Relaxed surfaces of LuGaO3 (P21/c)

Miller indices refer to the conventional cell with roughly a = 10.3 Å, b = 9.6 Å, c = 5.7 Å, beta = 107.5°. A slab's termination, or an adsorbate's site, needn't be the most stable one. Unless it was free, the lattice is the bulk crystal's, which may come from another functional.

A (100) slab (16 Ga, 16 Lu and 48 O atoms), relaxed in r2SCAN:
80
Lattice="5.7684 0 0 0 9.3749 0 0 0 33.8745" pbc="T T F"
O 3.783 6.305 8.317
O 0.899 7.757 8.317
O 0.647 1.574 8.493
O 3.531 3.114 8.493
O 0.674 4.896 8.584
O 3.558 9.166 8.584
Ga 5.535 6.396 8.812
Ga 2.651 7.666 8.812
Lu 2.544 1.487 9.43
Lu 5.429 3.201 9.43
Lu 2.639 4.703 9.381
Lu 5.523 9.359 9.381
O 4.476 1.492 10.653
O 1.592 3.196 10.653
O 2.596 6.835 10.707
O 5.48 7.228 10.707
O 1.461 0.081 10.773
O 4.345 4.606 10.773
Ga 4.186 6.196 11.586
Ga 1.302 7.867 11.586
Ga 4.475 1.542 12.46
Ga 1.591 3.146 12.46
O 0.374 1.994 13.19
O 3.259 2.693 13.19
O 1.55 4.798 13.28
O 4.434 9.264 13.28
O 4.266 6.174 13.415
O 1.382 7.888 13.415
Lu 0.451 6.101 14.511
Lu 3.335 7.961 14.511
Lu 0.413 0.329 14.584
Lu 3.298 4.358 14.584
O 2.339 0.16 15.574
O 5.223 4.528 15.574
O 2.393 6.164 15.627
O 5.277 7.898 15.627
O 4.996 1.66 15.94
O 2.112 3.027 15.94
Ga 3.179 1.547 16.392
Ga 0.295 3.141 16.392
Ga 2.404 6.234 17.482
Ga 5.288 7.828 17.482
O 0.587 6.348 17.935
O 3.472 7.715 17.935
O 3.191 1.477 18.248
O 0.306 3.21 18.248
O 3.244 4.847 18.3
O 0.36 9.215 18.3
Lu 5.17 5.016 19.291
Lu 2.285 9.046 19.291
Lu 5.132 1.414 19.363
Lu 2.248 3.274 19.363
O 1.317 1.486 20.46
O 4.201 3.201 20.46
O 4.033 0.111 20.594
O 1.149 4.577 20.594
O 5.209 6.682 20.684
O 2.324 7.381 20.684
Ga 1.108 6.229 21.415
Ga 3.992 7.833 21.415
Ga 1.397 1.508 22.288
Ga 4.281 3.179 22.288
O 4.123 4.768 23.102
O 1.238 9.294 23.102
O 2.987 2.147 23.167
O 0.103 2.54 23.167
O 1.107 6.179 23.221
O 3.991 7.883 23.221
Lu 3.039 6.174 24.444
Lu 0.155 7.888 24.444
Lu 2.944 0.016 24.494
Lu 0.06 4.672 24.494
Ga 0.048 1.709 25.063
Ga 2.932 2.979 25.063
O 4.909 0.209 25.291
O 2.025 4.479 25.291
O 4.936 6.261 25.381
O 2.052 7.801 25.381
O 1.8 1.618 25.558
O 4.684 3.07 25.558

A (110) slab (16 Ga, 16 Lu and 48 O atoms), relaxed in r2SCAN:
80
Lattice="5.7684 0 0 -2.6989 13.6059 0 0 0 28.7163" pbc="T T F"
O 1.875 9.528 7.625
O -0.143 2.715 7.805
O -2.262 13.249 8.329
Lu 0.695 4.487 8.389
O 1.804 6.354 8.394
Lu 2.55 11.3 8.414
Ga 5.434 1.237 8.764
Ga 1.814 8.173 8.764
O 3.655 0.943 9.416
O 2.408 3.909 9.378
O -1.465 10.887 9.434
O 3.498 7.969 9.678
Lu -0.615 12.89 9.818
Lu 3.292 5.843 9.94
O 1.23 11.65 9.957
O -0.487 4.927 10.063
Ga 2.618 2.297 10.17
O 0.626 8.467 10.208
Ga -1.063 9.267 10.159
O 0.918 1.456 10.363
Ga 0.285 5.128 11.725
O 1.985 5.943 11.677
O 3.427 2.588 11.788
Ga 1.464 11.804 11.778
O -0.11 12.777 11.931
O -1.114 9.508 11.991
O 2.813 13.007 12.095
Lu 5.338 1.622 12.189
O -0.845 6.485 12.348
Lu 0.654 8.288 12.401
O 0.455 3.639 12.791
O 1.605 10.357 12.923
Ga 3.22 6.267 13.099
Ga -1.431 12.937 13.173
O 1.197 1.09 13.635
Lu 2.398 2.823 13.65
O 2.472 7.817 13.628
Lu 3.555 9.648 13.739
O 3.33 4.831 14.222
O 4.341 1.991 14.29
O -1.272 11.615 14.426
O -0.261 8.775 14.494
Lu -0.486 3.958 14.977
O 0.597 5.789 15.089
Lu 0.672 10.783 15.066
O 1.873 12.515 15.082
Ga 4.5 0.669 15.543
Ga -0.151 7.339 15.618
O 1.464 3.249 15.793
O 2.615 9.967 15.925
Lu 2.416 5.317 16.315
O 3.915 7.121 16.368
Lu -2.269 11.984 16.527
O 0.256 0.599 16.621
O 4.184 4.098 16.725
O 3.179 0.829 16.786
Ga 1.606 1.802 16.938
O -0.358 11.018 16.929
O 1.085 7.663 17.04
Ga 2.785 8.478 16.991
O 2.152 12.15 18.353
O 2.443 5.139 18.508
Ga 0.452 11.309 18.546
Ga 4.132 4.339 18.558
O 3.556 8.678 18.653
O 1.84 1.956 18.759
Lu -0.222 7.763 18.776
Lu 3.684 0.716 18.899
O -0.428 5.637 19.038
O 4.535 2.719 19.282
O 0.662 9.697 19.338
O -0.585 12.663 19.3
Ga 1.256 5.433 19.953
Ga -2.365 12.369 19.952
Lu 0.519 2.306 20.302
O 1.265 7.251 20.322
Lu 2.374 9.119 20.327
O 5.331 0.357 20.387
O 3.213 10.891 20.911
O 1.195 4.078 21.091

A (22-1) slab (32 Ga, 32 Lu and 96 O atoms), relaxed in r2SCAN:
160
Lattice="12.9972 0 0 -5.4812 12.8257 0 0 0 29.1697" pbc="T T F"
O 8.099 3.561 8.695
O -2.205 5.226 8.684
O 4.87 10.122 8.661
O 7.645 11.91 8.654
O 2.055 1.204 8.907
Ga 7.743 1.902 9.223
O 4.058 4.042 9.321
O 1.742 6.404 9.398
O -0.603 7.902 9.408
Ga 6.409 10.947 9.428
O -1.242 12.425 9.418
O 8.811 0.539 9.527
Lu 4.005 1.755 9.509
O 0.898 3.921 9.548
O 5.976 6.842 9.508
Ga 0.766 2.143 9.626
Ga 9.47 4.529 9.605
Lu -0.448 5.768 9.61
Ga 5.177 8.493 9.639
O -3.488 9.575 9.598
O 1.395 10.611 9.591
Lu -3.492 11.783 9.551
Lu 6.107 4.709 9.758
O 6.123 2.175 9.907
Ga 2.523 4.852 9.949
Lu 1.383 8.428 9.952
Lu 3.426 11.08 10.003
Ga -1.973 8.8 10.23
O 6.735 9.329 10.318
Lu 8.104 7.71 10.404
Ga -0.019 11.491 10.384
O 8.117 5.416 10.528
O 3.541 8.765 10.47
Lu 10.497 1.277 10.734
O 5.378 11.912 10.738
O -0.464 1.597 10.764
O 10.365 3.5 10.956
O -2.852 7.415 11.124
O -0.985 10.107 11.21
O 3.888 1.738 11.547
O -4.1 12.453 11.468
O 2.688 4.708 11.811
O -0.472 5.693 11.813
O 0.811 12.549 11.764
O 5.811 4.246 11.931
O 1.282 8.168 12.031
Lu 6.015 1.882 12.173
O 3.195 10.874 12.275
Ga -1.675 4.338 12.354
O 8.077 2.561 12.499
O 7.661 7.102 12.563
Lu 7.879 4.759 12.702
Lu 3.334 8.591 12.683
O 10.599 0.856 12.798
Ga 4.276 4.955 12.767
Lu -0.082 1.126 12.897
O 4.572 6.755 12.89
Ga 0.179 7.041 12.942
O 5.417 9.253 12.871
Ga -3.979 11.272 12.855
Lu 5.308 11.312 12.921
O -3.383 9.58 13.022
Ga 3.324 0.942 13.092
Ga 1.818 11.769 13.145
O -0.458 3.278 13.193
Lu 9.788 7.488 13.205
O 9.971 5.179 13.326
Ga 6.122 7.677 13.404
Lu -1.201 10.161 13.378
O -2.336 12.007 13.504
Lu 1.527 4.118 13.6
O 7.365 11.799 13.559
Ga 9.163 1.659 13.681
O 1.821 1.828 13.724
O -1.158 7.936 13.828
O 4.927 1.43 13.964
O 1.378 6.271 14.149
O 0.798 10.606 14.089
O 8.084 0.25 14.244
O 3.673 4.245 14.351
O 7.601 4.715 14.819
O 3.19 8.71 14.926
O 9.896 2.689 15.021
O 4.995 11.18 15.081
O 6.347 7.529 15.206
O 12.432 1.024 15.342
O 9.453 7.131 15.446
Ga 2.111 7.301 15.489
Lu 9.747 4.842 15.57
O -1.572 9.987 15.61
O 8.129 9.778 15.666
Ga 5.152 1.283 15.765
O 1.303 3.781 15.844
Lu 6.994 11.624 15.791
Lu 1.486 1.472 15.965
O -1.265 5.681 15.977
Ga 3.975 10.017 16.025
Ga 7.95 8.018 16.078
O -3.821 12.205 16.148
Ga 11.095 1.919 16.228
Lu 0.485 10.474 16.249
O 6.702 2.205 16.279
Lu -1.641 7.833 16.273
Ga -3.225 10.513 16.315
O 0.376 12.532 16.299
Ga 6.998 4.005 16.403
O 0.675 8.103 16.372
Lu 7.94 0.368 16.487
Lu 3.395 4.201 16.468
O 3.613 1.857 16.606
O 3.197 6.399 16.671
Ga -0.048 4.622 16.816
O 2.598 10.911 16.894
Lu 5.259 7.078 16.997
O 9.992 0.791 17.138
O 5.463 4.714 17.239
O -1.252 3.267 17.357
O 8.585 4.251 17.359
O 4.982 9.237 17.406
O 7.386 7.222 17.622
O -3.105 9.332 17.702
O 1.129 1.545 18.046
O 6.778 11.678 17.96
O 0.909 5.459 18.213
O -1.26 7.363 18.405
Lu 0.777 7.683 18.436
O 0.415 9.874 18.432
O 3.157 3.544 18.641
O 7.733 0.195 18.7
Lu 3.17 1.249 18.766
Ga 5.812 10.295 18.785
Ga 0.25 0.16 18.939
O -0.942 12.457 18.852
Lu 9.891 0.532 19.218
Ga 8.751 4.108 19.221
Lu 2.367 10.706 19.167
O 5.151 6.785 19.263
Lu 5.167 4.251 19.412
Ga 6.097 0.467 19.53
Ga -2.489 6.817 19.544
Lu -1.275 3.191 19.559
Ga 1.804 4.431 19.565
O 10.376 5.039 19.622
O 2.463 8.42 19.642
Lu -3.712 10.003 19.619
O 4.398 11.175 19.579
O -3.717 12.21 19.571
O 5.298 2.118 19.662
Lu 7.269 7.204 19.661
Ga -0.616 10.838 19.742
O 11.877 1.058 19.761
O 9.532 2.556 19.772
O 7.216 4.917 19.848
O 7.034 9.36 19.752
Ga 3.531 7.057 19.946
O 9.219 7.755 20.262
O 0.481 3.733 20.486
O 3.175 5.399 20.474
O -1.852 9.875 20.516
O 0.923 11.663 20.508
